Ga4SnGe3Se4 (Cm)

Ga4SnGe3Se4 was modelled from GaGeSe (R-3m; itself a constructed crystal) by replacing 25% of the Ge by Sn in an ordered pattern.

Method
rVV10: plane-wave DFT (our DFT code), gave the structure
HISS: hybrid DFT (our DFT code), at the rVV10 geometry

Computing times, on virtual CPUs of a shared AMD EPYC server
Method | k-points | One run
rVV10 (our DFT code) | 9×5×9 | 3.7 min on 2 CPUs
r2SCAN+D3(BJ) (VASP) | 9×5×9 | not given
HSE06+D3(BJ) (our DFT code) | 9×5×9 | 3.1 min on 16 CPUs
HISS (our DFT code) | 9×5×9 | 3.1 min on 16 CPUs
One run is the wall time to compute the 12-atom cell from scratch, at fixed geometry with those k-points, plus any analysis of its bands, orbitals and charges, which differs between methods.

HISS is a doubly range-separated hybrid on PBE, with exact exchange only at middle range. The geometry comes from the rVV10 functional, which tends to make lattice constants too large, by up to about 3%.

Structure
{"space_group": "Cm (No. 8)", "abc_angstrom": [22.706, 4.028, 6.996], "angles": [90, 95.75, 90], "sites": [["Ga", "2a", 0.3872, 0, 0.1293], ["Ga", "2a", 0.88, 0, 0.6266], ["Ga", "2a", 0.6168, 0, 0.868], ["Ga", "2a", 0.1188, 0, 0.3778], ["Sn", "2a", 0.2704, 0, 0.0899], ["Ge", "2a", 0.7687, 0, 0.5899], ["Ge", "2a", 0.726, 0, 0.895], ["Ge", "2a", 0.2287, 0, 0.422], ["Se", "2a", 0.0677, 0, 0.6896], ["Se", "2a", 0.5721, 0, 0.1913], ["Se", "2a", 0.9332, 0, 0.3164], ["Se", "2a", 0.4304, 0, 0.8043]]}

Properties
Property | rVV10 | HISS
Band gap (eV) | 0.00 | 0.28
Formation energy (eV/atom) | −0.322 | n/a
Volume per atom (Å³) | 26.53 | n/a

It has no band gap in rVV10. It has none in HSE06+D3(BJ) either.

Stability
Its rVV10 energy of mixing from GaGeSe and GaSnSe in the R-3m structure is +3 meV/atom.